Relaxed structures: F-43m ZnTe(100) on I4/mmm Ba4Sb2O(001)

8 cells of ZnTe(100) on 5 of Ba4Sb2O(001), with [001] along [2-10]; the film is strained by −3.5% and −3.5% in the plane and +3.9% along its normal. The learned potential PET-MAD placed the film on the substrate, for up to three pairs of terminations. DFT then relaxed up to 6 Å on each side of the interface, with the rest of the substrate held and the rest of the film rigid, and the same atoms of each slab alone.

The interface (60 Ba, 15 O, 30 Sb, 48 Te and 48 Zn atoms), relaxed in r2SCAN+rVV10:
201
Lattice="5.2513 10.5025 0 -10.5025 5.2513 0 0 0 57.6" pbc="T T F"
Ba 0 0.003 7.065
Ba -5.252 5.254 7.065
Ba 0 5.254 7.065
Ba -5.252 10.506 7.065
Ba 0 10.506 7.065
Sb -2.625 2.626 7.632
Sb -7.876 7.878 7.632
Sb -2.625 7.878 7.632
Sb 2.627 7.878 7.632
Sb -2.625 13.129 7.632
O -10.497 5.254 9.7
O -5.246 5.254 9.7
O 0.006 5.254 9.7
O -5.246 10.505 9.7
O 0.005 10.505 9.7
Ba -7.879 5.251 10.049
Ba -2.628 5.251 10.049
Ba 2.623 5.251 10.049
Ba -2.628 10.502 10.049
Ba 2.623 10.502 10.049
Ba -5.249 2.629 10.052
Ba 0.003 2.629 10.052
Ba -5.249 7.88 10.052
Ba 0.003 7.88 10.052
Ba -5.249 13.131 10.052
Sb -2.626 2.626 12.686
Sb -7.877 7.877 12.686
Sb -2.626 7.877 12.686
Sb 2.626 7.877 12.686
Sb -2.626 13.128 12.686
Ba 0 0 13.286
Ba -5.251 5.251 13.286
Ba 0 5.251 13.286
Ba -5.251 10.502 13.286
Ba 0 10.502 13.286
Ba -2.626 2.626 16.185
Ba -7.877 7.877 16.185
Ba -2.626 7.877 16.185
Ba 2.626 7.877 16.185
Ba -2.626 13.128 16.185
Sb 0 0 16.785
Sb -5.251 5.251 16.785
Sb 0 5.251 16.785
Sb -5.251 10.502 16.785
Sb 0 10.502 16.785
Ba -5.251 2.626 19.293
O -2.626 2.626 19.293
Ba 0 2.626 19.293
Ba -7.877 5.251 19.293
Ba -2.626 5.251 19.293
Ba 2.626 5.251 19.293
O -7.877 7.877 19.293
Ba -5.251 7.877 19.293
O -2.626 7.877 19.293
Ba 0 7.877 19.293
O 2.626 7.877 19.293
Ba -2.626 10.502 19.293
Ba 2.626 10.502 19.293
Ba -5.251 13.128 19.293
O -2.626 13.128 19.293
Sb 0 0 21.801
Sb -5.251 5.251 21.801
Sb 0 5.251 21.801
Sb -5.251 10.502 21.801
Sb 0 10.502 21.801
Ba -2.626 2.626 22.401
Ba -7.877 7.877 22.401
Ba -2.626 7.877 22.401
Ba 2.626 7.877 22.401
Ba -2.626 13.128 22.401
Ba 0 0 25.3
Ba -5.251 5.251 25.3
Ba 0 5.251 25.3
Ba -5.251 10.502 25.3
Ba 0 10.502 25.3
Sb -2.626 2.626 25.9
Sb -7.877 7.877 25.9
Sb -2.626 7.877 25.9
Sb 2.626 7.877 25.9
Sb -2.626 13.128 25.9
O -5.318 10.526 27.934
O 0.077 5.221 28.012
O 5.246 10.493 28.126
Ba -2.547 5.269 28.295
Ba 0.004 7.875 28.311
Ba -5.271 2.638 28.36
Ba 0.037 2.624 28.39
Ba -7.886 5.23 28.412
Ba -7.865 10.481 28.404
Ba -2.738 10.454 28.376
Ba 2.633 10.543 28.362
Ba -5.286 13.111 28.388
Ba -5.225 7.909 28.482
O -0.041 10.544 28.513
O -5.225 5.255 28.595
Sb -2.5 7.784 30.686
Sb -2.565 2.626 30.877
Sb 2.548 8.055 30.932
Sb -2.704 13.134 30.893
Sb -7.915 7.762 30.988
Ba -0.348 10.517 31.307
Ba -4.871 5.255 31.394
Ba 5.209 10.466 31.797
Ba -0.044 5.516 31.96
Ba -6.08 10.671 32.648
Zn -7.31 6.684 33.309
Zn 1.854 8.853 33.348
Zn -3.098 12.264 33.303
Zn -2.224 3.235 33.374
Te -3.098 9.765 34.348
Te -6.326 4.412 34.421
Te -2.427 5.682 34.449
Te 0.822 11.031 34.475
Te -4.982 13.645 34.566
Te -0.51 1.768 34.652
Te 1.736 6.712 34.734
Te -7.2 8.583 34.976
Zn -4.348 4.993 36.123
Zn -0.455 6.296 36.145
Zn -1.224 10.387 36.088
Zn -4.953 9.101 36.181
Zn 2.707 11.643 36.2
Zn -2.937 14.242 36.16
Zn 3.716 7.564 36.28
Zn 1.267 2.555 36.378
Te -3.418 3.093 37.721
Te -0.796 8.372 37.719
Te -2.075 12.3 37.709
Te 0.476 4.506 37.828
Te -8.656 5.717 37.796
Te -4.675 7.02 37.756
Te 3.171 9.626 37.778
Te -5.969 10.913 37.811
Zn -1.43 3.755 39.346
Zn 2.509 5.068 39.346
Zn -6.681 6.381 39.346
Zn -2.743 7.694 39.346
Zn 1.196 9.006 39.346
Zn 5.134 10.319 39.346
Zn -4.056 11.632 39.346
Zn -0.117 12.945 39.346
Te -0.773 1.786 40.927
Te -6.025 4.412 40.927
Te -2.086 5.724 40.927
Te 1.852 7.037 40.927
Te -7.338 8.35 40.927
Te -3.399 9.663 40.927
Te 0.539 10.976 40.927
Te -4.712 13.601 40.927
Zn 1.196 2.442 42.507
Zn -4.056 5.068 42.507
Zn -0.117 6.381 42.507
Zn 3.821 7.694 42.507
Zn -5.368 9.006 42.507
Zn -1.43 10.319 42.507
Zn 2.509 11.632 42.507
Zn -2.743 14.258 42.507
Te -3.399 3.099 44.088
Te 0.539 4.412 44.088
Te -8.65 5.724 44.088
Te -4.712 7.037 44.088
Te -0.773 8.35 44.088
Te 3.165 9.663 44.088
Te -6.025 10.976 44.088
Te -2.086 12.288 44.088
Zn -1.43 3.755 45.668
Zn 2.509 5.068 45.668
Zn -6.681 6.381 45.668
Zn -2.743 7.694 45.668
Zn 1.196 9.006 45.668
Zn 5.134 10.319 45.668
Zn -4.056 11.632 45.668
Zn -0.117 12.945 45.668
Te -0.771 1.769 47.252
Te -6.022 4.395 47.252
Te -2.094 5.738 47.25
Te 1.855 7.02 47.252
Te -7.346 8.364 47.25
Te -3.397 9.646 47.252
Te 0.531 10.989 47.25
Te -4.72 13.615 47.25
Zn 1.194 2.44 48.846
Zn -4.057 5.066 48.846
Zn -0.12 6.375 48.847
Zn 3.82 7.691 48.846
Zn -5.371 9 48.847
Zn -1.431 10.317 48.846
Zn 2.506 11.626 48.847
Zn -2.746 14.252 48.847
Te -3.083 3.2 50.489
Te 0.218 4.3 50.492
Zn 2.505 5.068 50.545
Te -8.335 5.826 50.489
Te -5.033 6.926 50.492
Zn -2.746 7.693 50.545
Te -0.458 8.452 50.489
Te 2.844 9.551 50.492
Zn 5.131 10.319 50.545
Te -5.709 11.077 50.489
Te -2.407 12.177 50.492
Zn -0.12 12.945 50.545

The strained slab of F-43m ZnTe(100) alone (48 Te and 48 Zn atoms), relaxed in r2SCAN+rVV10:
96
Lattice="5.2513 10.5025 0 -10.5025 5.2513 0 0 0 30.24" pbc="T T F"
Te -0.669 1.466 7.135
Zn -1.429 3.754 7.083
Te -5.92 4.092 7.136
Te -2.194 6.04 7.141
Zn -6.681 6.38 7.084
Te 1.956 6.718 7.136
Te -7.446 8.666 7.142
Zn 1.196 9.005 7.084
Te -3.295 9.344 7.136
Te 0.431 11.292 7.142
Zn -4.055 11.632 7.085
Te -4.82 13.918 7.142
Zn 1.193 2.437 8.779
Zn -4.057 5.063 8.779
Zn -0.116 6.375 8.78
Zn 3.819 7.688 8.779
Zn -5.368 9 8.78
Zn -1.432 10.314 8.779
Zn 2.51 11.626 8.78
Zn -2.742 14.252 8.78
Te -3.386 3.099 10.38
Te 0.523 4.401 10.38
Te -8.637 5.724 10.38
Te -4.728 7.027 10.38
Te -0.76 8.35 10.38
Te 3.148 9.652 10.38
Te -6.011 10.975 10.38
Te -2.103 12.278 10.38
Zn -1.432 3.751 11.958
Zn 2.507 5.064 11.958
Zn -6.683 6.377 11.958
Zn -2.745 7.69 11.958
Zn 1.194 9.003 11.958
Zn 5.132 10.315 11.958
Zn -4.057 11.628 11.958
Zn -0.119 12.941 11.958
Te -0.775 1.782 13.538
Te -6.027 4.408 13.538
Te -2.088 5.721 13.538
Te 1.85 7.033 13.538
Te -7.339 8.346 13.538
Te -3.401 9.659 13.538
Te 0.538 10.972 13.538
Te -4.714 13.597 13.538
Zn 1.194 2.439 15.119
Zn -4.057 5.064 15.119
Zn -0.119 6.377 15.119
Zn 3.82 7.69 15.119
Zn -5.37 9.003 15.119
Zn -1.432 10.315 15.119
Zn 2.507 11.628 15.119
Zn -2.745 14.254 15.119
Te -3.401 3.095 16.699
Te 0.537 4.408 16.699
Te -8.652 5.721 16.699
Te -4.714 7.033 16.699
Te -0.775 8.346 16.699
Te 3.163 9.659 16.699
Te -6.027 10.972 16.699
Te -2.088 12.285 16.699
Zn -1.432 3.751 18.28
Zn 2.507 5.064 18.28
Zn -6.683 6.377 18.28
Zn -2.745 7.69 18.28
Zn 1.194 9.003 18.28
Zn 5.132 10.315 18.28
Zn -4.057 11.628 18.28
Zn -0.119 12.941 18.28
Te -0.773 1.765 19.863
Te -6.024 4.391 19.863
Te -2.096 5.735 19.861
Te 1.853 7.016 19.863
Te -7.347 8.36 19.861
Te -3.398 9.642 19.863
Te 0.53 10.986 19.861
Te -4.722 13.611 19.861
Zn 1.193 2.437 21.458
Zn -4.059 5.062 21.458
Zn -0.122 6.371 21.458
Zn 3.818 7.688 21.458
Zn -5.373 8.997 21.458
Zn -1.433 10.313 21.458
Zn 2.504 11.622 21.458
Zn -2.747 14.248 21.458
Te -3.085 3.197 23.1
Te 0.217 4.296 23.104
Te -8.336 5.822 23.1
Te -5.035 6.922 23.104
Te -0.459 8.448 23.1
Te 2.842 9.548 23.104
Te -5.711 11.073 23.1
Te -2.409 12.173 23.104
Zn 2.504 5.064 23.157
Zn -2.748 7.69 23.157
Zn 5.129 10.315 23.157
Zn -0.122 12.941 23.157

The interface (60 Ba, 15 O, 30 Sb, 48 Te and 48 Zn atoms), relaxed in r2SCAN+rVV10:
201
Lattice="5.2513 10.5025 0 -10.5025 5.2513 0 0 0 60.48" pbc="T T F"
Ba 0 0.003 6.752
Ba -5.252 5.254 6.752
Ba 0 5.254 6.752
Ba -5.252 10.506 6.752
Ba 0 10.506 6.752
Sb -2.625 2.626 7.319
Sb -7.876 7.878 7.319
Sb -2.625 7.878 7.319
Sb 2.627 7.878 7.319
Sb -2.625 13.129 7.319
O -10.497 5.254 9.388
O -5.246 5.254 9.388
O 0.006 5.254 9.388
O -5.246 10.505 9.388
O 0.005 10.505 9.388
Ba -5.249 2.629 9.739
Ba 0.003 2.629 9.739
Ba -7.879 5.251 9.736
Ba -2.628 5.251 9.736
Ba 2.623 5.251 9.736
Ba -5.249 7.88 9.739
Ba 0.003 7.88 9.739
Ba -2.628 10.502 9.736
Ba 2.623 10.502 9.736
Ba -5.249 13.131 9.739
Sb -2.626 2.626 12.373
Sb -7.877 7.877 12.373
Sb -2.626 7.877 12.373
Sb 2.626 7.877 12.373
Sb -2.626 13.128 12.373
Ba 0 0 12.973
Ba -5.251 5.251 12.973
Ba 0 5.251 12.973
Ba -5.251 10.502 12.973
Ba 0 10.502 12.973
Ba -2.626 2.626 15.872
Ba -7.877 7.877 15.872
Ba -2.626 7.877 15.872
Ba 2.626 7.877 15.872
Ba -2.626 13.128 15.872
Sb 0 0 16.472
Sb -5.251 5.251 16.472
Sb 0 5.251 16.472
Sb -5.251 10.502 16.472
Sb 0 10.502 16.472
Ba -5.251 2.626 18.981
O -2.626 2.626 18.981
Ba 0 2.626 18.981
Ba -7.877 5.251 18.981
Ba -2.626 5.251 18.981
Ba 2.626 5.251 18.981
O -7.877 7.877 18.981
Ba -5.251 7.877 18.981
O -2.626 7.877 18.981
Ba 0 7.877 18.981
O 2.626 7.877 18.981
Ba -2.626 10.502 18.981
Ba 2.626 10.502 18.981
Ba -5.251 13.128 18.981
O -2.626 13.128 18.981
Sb 0 0 21.489
Sb -5.251 5.251 21.489
Sb 0 5.251 21.489
Sb -5.251 10.502 21.489
Sb 0 10.502 21.489
Ba -2.626 2.626 22.089
Ba -7.877 7.877 22.089
Ba -2.626 7.877 22.089
Ba 2.626 7.877 22.089
Ba -2.626 13.128 22.089
Ba 0 0 24.988
Ba -5.251 5.251 24.988
Ba 0 5.251 24.988
Ba -5.251 10.502 24.988
Ba 0 10.502 24.988
Sb -2.626 2.626 25.588
Sb -7.877 7.877 25.588
Sb -2.626 7.877 25.588
Sb 2.626 7.877 25.588
Sb -2.626 13.128 25.588
O -5.245 5.238 27.721
O 0.001 10.492 27.668
O -5.247 10.503 27.879
Ba -5.26 7.881 28.05
Ba -2.604 10.485 28.049
Ba -0.006 13.102 28.049
Ba 0.019 2.593 28.11
Ba -2.676 5.247 28.082
Ba -7.814 5.253 28.12
Ba 0.017 7.907 28.125
Ba -7.857 10.506 28.095
Ba 2.583 10.486 28.111
Ba -5.261 13.111 28.083
O -0.018 5.226 28.394
O -10.49 5.251 28.436
Sb -2.578 13.016 30.531
Sb -2.775 2.63 30.595
Sb -7.788 7.851 30.61
Sb -2.62 7.918 30.554
Sb 2.626 7.904 30.553
Ba 0.015 5.131 31.064
Ba -5.223 15.676 31.12
Ba -5.371 10.519 31.382
Ba -5.246 5.45 31.667
Ba 0.076 10.497 31.861
Te -3.654 8.346 33.504
Te -1.764 13.523 33.495
Te -2.025 1.588 33.555
Te 0.966 6.855 33.884
Zn -0.5 1.359 35.737
Zn -5.739 3.795 35.84
Zn -0.37 5.815 35.793
Zn -5.232 8.352 35.76
Zn -2.898 9.211 35.844
Zn 2.395 10.992 35.795
Zn -2.869 13.627 35.812
Zn 2.524 6.672 35.853
Te -0.26 3.584 37.124
Te -9.469 4.924 37.093
Te -5.514 6.115 37.105
Te -6.838 10.011 37.106
Te -4.203 2.206 37.218
Te 2.393 8.828 37.239
Te -2.933 11.424 37.184
Te -1.603 7.504 37.294
Zn -7.489 5.546 38.736
Zn -2.221 2.925 38.761
Zn 1.697 4.173 38.769
Zn -3.616 6.77 38.78
Zn 0.402 8.165 38.802
Zn 4.409 9.454 38.778
Zn -4.921 10.769 38.759
Zn -0.932 12.04 38.773
Te -1.576 0.918 40.346
Te -6.828 3.544 40.346
Te -2.889 4.857 40.346
Te 1.049 6.17 40.346
Te -8.141 7.483 40.346
Te -4.202 8.795 40.346
Te -0.264 10.108 40.346
Te -5.515 12.734 40.346
Zn 0.393 1.575 41.927
Zn -4.859 4.201 41.927
Zn -0.92 5.513 41.927
Zn 3.018 6.826 41.927
Zn -6.171 8.139 41.927
Zn -2.233 9.452 41.927
Zn 1.706 10.764 41.927
Zn -3.546 13.39 41.927
Te -4.202 2.231 43.507
Te -0.264 3.544 43.507
Te -9.453 4.857 43.507
Te -5.515 6.17 43.507
Te -1.576 7.482 43.507
Te 2.362 8.795 43.507
Te -6.828 10.108 43.507
Te -2.889 11.421 43.507
Zn -2.233 2.888 45.087
Zn 1.706 4.2 45.087
Zn -7.484 5.513 45.087
Zn -3.546 6.826 45.087
Zn 0.393 8.139 45.087
Zn 4.331 9.452 45.087
Zn -4.859 10.764 45.087
Zn -0.92 12.077 45.087
Te -1.576 0.918 46.668
Te -6.828 3.544 46.668
Te -2.889 4.857 46.668
Te 1.049 6.17 46.668
Te -8.141 7.483 46.668
Te -4.202 8.795 46.668
Te -0.264 10.108 46.668
Te -5.515 12.734 46.668
Zn 0.375 1.567 48.242
Zn -4.877 4.192 48.242
Zn -0.9 5.519 48.242
Zn 3 6.818 48.242
Zn -6.151 8.145 48.242
Zn -2.251 9.444 48.242
Zn 1.726 10.77 48.242
Zn -3.526 13.396 48.242
Te -4.205 2.227 49.837
Te -0.261 3.544 49.838
Te -9.457 4.852 49.837
Te -5.512 6.169 49.838
Te -1.58 7.478 49.837
Te 2.365 8.795 49.838
Te -6.831 10.104 49.837
Te -2.886 11.421 49.838
Zn -2.402 3.397 51.31
Zn -7.653 6.022 51.31
Zn -3.373 6.309 51.318
Zn 0.224 8.648 51.31
Zn -8.624 8.935 51.318
Zn -5.028 11.274 51.31
Zn -0.748 11.561 51.318
Zn -5.999 14.186 51.318
Te -2.902 4.844 53.266
Te -8.153 7.469 53.266
Te -0.276 10.095 53.266
Te -5.527 12.721 53.266

The strained slab of F-43m ZnTe(100) alone (48 Te and 48 Zn atoms), relaxed in r2SCAN+rVV10:
96
Lattice="5.2513 10.5025 0 -10.5025 5.2513 0 0 0 33.6" pbc="T T F"
Te 1.043 5.921 7.039
Te -4.213 8.542 7.04
Te 3.68 11.154 7.041
Te -1.595 13.818 7.04
Zn -0.134 1.177 8.996
Zn -5.393 3.806 8.993
Zn -0.424 5.459 8.988
Zn 2.486 6.431 8.994
Zn -5.679 8.085 8.99
Zn -2.767 9.053 8.994
Zn 2.207 10.712 8.989
Zn -3.051 13.337 8.99
Te -0.285 3.319 10.47
Te -5.535 5.945 10.472
Te -1.592 7.253 10.47
Te 2.341 8.571 10.471
Te -6.846 9.881 10.472
Te -2.91 11.194 10.47
Te 1.032 12.505 10.467
Te -4.218 15.131 10.476
Zn -2.258 2.677 12.065
Zn 1.694 3.948 12.063
Zn -7.506 5.303 12.067
Zn -3.555 6.574 12.063
Zn 0.37 7.928 12.066
Zn 4.32 9.199 12.064
Zn -4.883 10.553 12.066
Zn -0.93 11.824 12.062
Te -2.907 4.625 13.641
Te 1.032 5.938 13.641
Te -8.158 7.251 13.641
Te -4.219 8.564 13.641
Te -0.281 9.877 13.641
Te 3.658 11.19 13.641
Te -5.532 12.502 13.641
Te -1.594 13.815 13.641
Zn 0.376 1.343 15.221
Zn -4.876 3.969 15.221
Zn -0.937 5.282 15.221
Zn 3.001 6.595 15.221
Zn -6.189 7.907 15.221
Zn -2.25 9.22 15.221
Zn 1.688 10.533 15.221
Zn -3.563 13.159 15.221
Te -0.281 3.313 16.802
Te -5.532 5.938 16.802
Te -1.594 7.251 16.802
Te 2.345 8.564 16.802
Te -6.845 9.877 16.802
Te -2.907 11.19 16.802
Te 1.032 12.502 16.802
Te -4.219 15.128 16.802
Zn -2.25 2.656 18.382
Zn 1.688 3.969 18.382
Zn -7.501 5.282 18.382
Zn -3.563 6.595 18.382
Zn 0.376 7.907 18.382
Zn 4.314 9.22 18.382
Zn -4.876 10.533 18.382
Zn -0.937 11.846 18.382
Te -2.907 4.625 19.962
Te 1.032 5.938 19.962
Te -8.158 7.251 19.962
Te -4.219 8.564 19.962
Te -0.281 9.877 19.962
Te 3.658 11.19 19.962
Te -5.532 12.502 19.962
Te -1.594 13.815 19.962
Zn 0.358 1.335 21.537
Zn -4.894 3.961 21.537
Zn -0.917 5.288 21.537
Zn 2.983 6.587 21.537
Zn -6.169 7.913 21.537
Zn -2.268 9.212 21.537
Zn 1.708 10.539 21.537
Zn -3.543 13.165 21.537
Te -0.278 3.312 23.132
Te -5.529 5.938 23.132
Te -1.597 7.247 23.132
Te 2.348 8.563 23.132
Te -6.848 9.872 23.132
Te -2.904 11.189 23.132
Te 1.029 12.498 23.132
Te -4.223 15.124 23.132
Zn -2.419 3.165 24.605
Zn -7.67 5.791 24.605
Zn -3.39 6.078 24.612
Zn 0.206 8.417 24.605
Zn -8.642 8.704 24.612
Zn -5.045 11.042 24.605
Zn -0.765 11.329 24.612
Zn -6.016 13.955 24.612
Te -2.919 4.612 26.561
Te -8.17 7.238 26.561
Te -0.293 9.864 26.561
Te -5.545 12.489 26.561
